Relaxed point defects in Th21As4O36 (P-6)

Each is one defect in a periodic cell, named by the atoms that it adds and removes. Nearby atoms may have rearranged, and its site needn't be the most stable one. Unless it was free, the lattice is the bulk crystal's, which may come from another functional.

Y in place of one Th atom (As4O36Th20Y, charge -1), loosely relaxed in r2SCAN:
61
Lattice="-4.8641 -8.4248 0 -9.7281 0 0 0 0 -11.6597" pbc="T T T"
Th -12.061 -5.821 -11.658
Th -8.733 -3.491 -11.658
Th -9.727 -0.003 -11.591
O -12.9 -7.563 -9.924
O -6.473 -7.385 -9.917
O -9.827 -1.906 -9.919
O -3.278 -4.675 -9.776
O -7.268 -3.254 -9.77
O -4.05 -0.502 -9.774
As -9.735 -5.619 -9.721
Th -5.787 -5.224 -9.673
Th -2.31 -2.398 -9.68
Th -6.501 -0.801 -9.681
Th -8.369 -7.649 -7.901
Th -12.18 -5.77 -7.895
Th -8.646 -3.416 -7.901
O -4.699 -6.229 -7.789
As -4.852 -2.807 -7.76
O -7.911 -1.248 -7.792
O -1.99 -0.944 -7.794
O -10.791 -7.762 -7.702
O -7.348 -5.461 -7.702
O -11.057 -3.619 -7.698
Y -9.726 0.001 -7.318
O -2.879 -4.888 -5.852
O -7.652 -3.478 -5.854
O -4.049 -0.066 -5.854
Th -5.803 -5.122 -5.837
Th -2.394 -2.45 -5.829
Th -6.41 -0.839 -5.835
O -13.035 -7.737 -5.705
O -6.239 -7.419 -5.709
O -9.915 -1.689 -5.705
O -10.746 -7.768 -3.982
O -7.364 -5.424 -3.986
O -11.079 -3.655 -3.982
O -4.698 -6.097 -3.861
As -4.859 -2.815 -3.922
O -7.797 -1.319 -3.861
O -2.102 -1.006 -3.858
Th -9.723 -0.004 -3.904
Th -8.384 -7.628 -3.8
Th -12.147 -5.774 -3.799
Th -8.662 -3.442 -3.799
As -9.732 -5.616 -1.956
Th -5.784 -5.173 -1.977
Th -2.357 -2.414 -1.978
Th -6.461 -0.834 -1.975
O -12.952 -7.627 -1.948
O -6.376 -7.401 -1.941
O -3.27 -4.684 -1.89
O -7.287 -3.257 -1.894
O -9.86 -1.817 -1.94
O -4.042 -0.491 -1.892
O -10.686 -8.036 -0.01
Th -8.386 -7.537 -0.002
O -4.688 -6.074 -0.017
O -7.156 -5.232 -0.006
O -11.357 -3.575 -0.009
O -7.78 -1.335 -0.017
O -2.129 -1.016 -0.015

Y in place of one Th atom (As4O36Th20Y, charge +1), loosely relaxed in r2SCAN:
61
Lattice="-4.8641 -8.4248 0 -9.7281 0 0 0 0 -11.6597" pbc="T T T"
Th -0.004 0 -11.626
O -12.927 -7.5 -9.94
O -6.502 -7.442 -9.94
O -9.764 -1.909 -9.948
As -9.737 -5.617 -9.756
O -4.126 -0.67 -9.752
Th -5.794 -5.294 -9.698
O -3.394 -4.519 -9.748
O -7.085 -3.236 -9.748
Th -2.249 -2.373 -9.702
Th -6.554 -0.762 -9.702
Th -8.396 -7.666 -7.934
Th -12.173 -5.742 -7.929
Th -8.622 -3.44 -7.935
O -10.864 -7.753 -7.833
O -4.699 -6.216 -7.771
O -7.323 -5.531 -7.826
O -11.011 -3.563 -7.83
O -7.906 -1.255 -7.779
O -1.997 -0.952 -7.781
Y -4.864 -8.423 -7.38
As -4.853 -2.812 -7.117
O -9.126 -7.997 -5.855
O -12.067 -4.958 -5.85
O -7.963 -3.887 -5.853
Th -5.996 -5.32 -5.833
Th -2.119 -2.522 -5.834
Th -6.482 -0.571 -5.836
O -13.108 -7.631 -5.713
O -6.295 -7.534 -5.712
O -9.784 -1.679 -5.707
As -4.855 -2.808 -4.598
O -4.701 -6.094 -3.872
O -7.795 -1.31 -3.865
O -2.101 -1.016 -3.865
Th -0.002 0.001 -3.881
O -10.822 -7.759 -3.846
Th -8.42 -7.647 -3.771
Th -12.143 -5.736 -3.765
O -7.337 -5.492 -3.849
O -11.037 -3.595 -3.846
Th -8.631 -3.465 -3.767
Th -5.796 -5.241 -1.953
Th -2.294 -2.398 -1.952
Th -6.507 -0.789 -1.954
O -12.993 -7.581 -1.889
O -6.382 -7.465 -1.894
As -9.734 -5.616 -1.917
O -3.395 -4.526 -1.914
O -7.089 -3.228 -1.917
O -9.801 -1.797 -1.888
O -4.117 -0.672 -1.915
O -10.708 -7.997 -0.011
Th -8.412 -7.592 -0.002
O -4.7 -6.06 -0.015
Th -12.101 -5.775 -0.001
O -7.182 -5.273 -0.009
O -11.314 -3.579 -0.01
Th -8.678 -3.488 -0.003
O -7.766 -1.331 -0.017
O -2.136 -1.031 -0.016

Y in place of one Th atom (As4O36Th20Y, atomic moments summing to 0.5 μB), loosely relaxed in r2SCAN:
61
Lattice="-4.8641 -8.4248 0 -9.7281 0 0 0 0 -11.6597" pbc="T T T"
Th -0.004 -0.002 -11.61
O -12.909 -7.525 -9.924
O -6.492 -7.414 -9.925
O -9.794 -1.909 -9.932
O -3.342 -4.592 -9.78
O -7.173 -3.244 -9.775
O -4.091 -0.591 -9.778
As -9.736 -5.616 -9.74
Th -5.793 -5.265 -9.688
Th -2.276 -2.384 -9.689
Th -6.532 -0.777 -9.689
Th -8.376 -7.657 -7.926
Th -12.176 -5.762 -7.924
Th -8.64 -3.426 -7.929
O -10.838 -7.764 -7.786
O -4.696 -6.224 -7.771
O -7.328 -5.501 -7.784
O -11.034 -3.575 -7.79
O -7.914 -1.255 -7.778
O -1.993 -0.943 -7.781
As -4.851 -2.818 -7.477
Y -4.864 -8.423 -7.328
O -9.045 -8.203 -5.856
O -12.255 -4.928 -5.853
O -7.839 -3.728 -5.856
Th -5.921 -5.218 -5.831
Th -2.253 -2.5 -5.829
Th -6.433 -0.697 -5.832
O -13.061 -7.69 -5.705
O -6.274 -7.465 -5.705
O -9.859 -1.693 -5.703
As -4.855 -2.813 -4.208
Th -4.863 -8.423 -3.879
O -10.789 -7.772 -3.895
O -4.692 -6.092 -3.876
O -7.343 -5.457 -3.895
O -11.064 -3.611 -3.888
O -7.798 -1.321 -3.867
O -2.107 -1.007 -3.866
Th -8.396 -7.632 -3.781
Th -12.142 -5.76 -3.773
Th -8.655 -3.452 -3.777
Th -5.789 -5.206 -1.973
Th -2.328 -2.408 -1.97
Th -6.482 -0.813 -1.971
O -12.978 -7.612 -1.932
O -6.364 -7.437 -1.931
As -9.733 -5.617 -1.931
O -3.338 -4.606 -1.885
O -7.186 -3.238 -1.891
O -9.834 -1.793 -1.922
O -4.078 -0.583 -1.89
O -10.702 -8.013 -0.012
Th -8.4 -7.57 -0.004
O -4.698 -6.074 -0.018
Th -12.088 -5.795 -0.003
O -7.171 -5.258 -0.012
O -11.33 -3.575 -0.01
Th -8.701 -3.488 -0.005
O -7.777 -1.326 -0.019
O -2.127 -1.023 -0.017
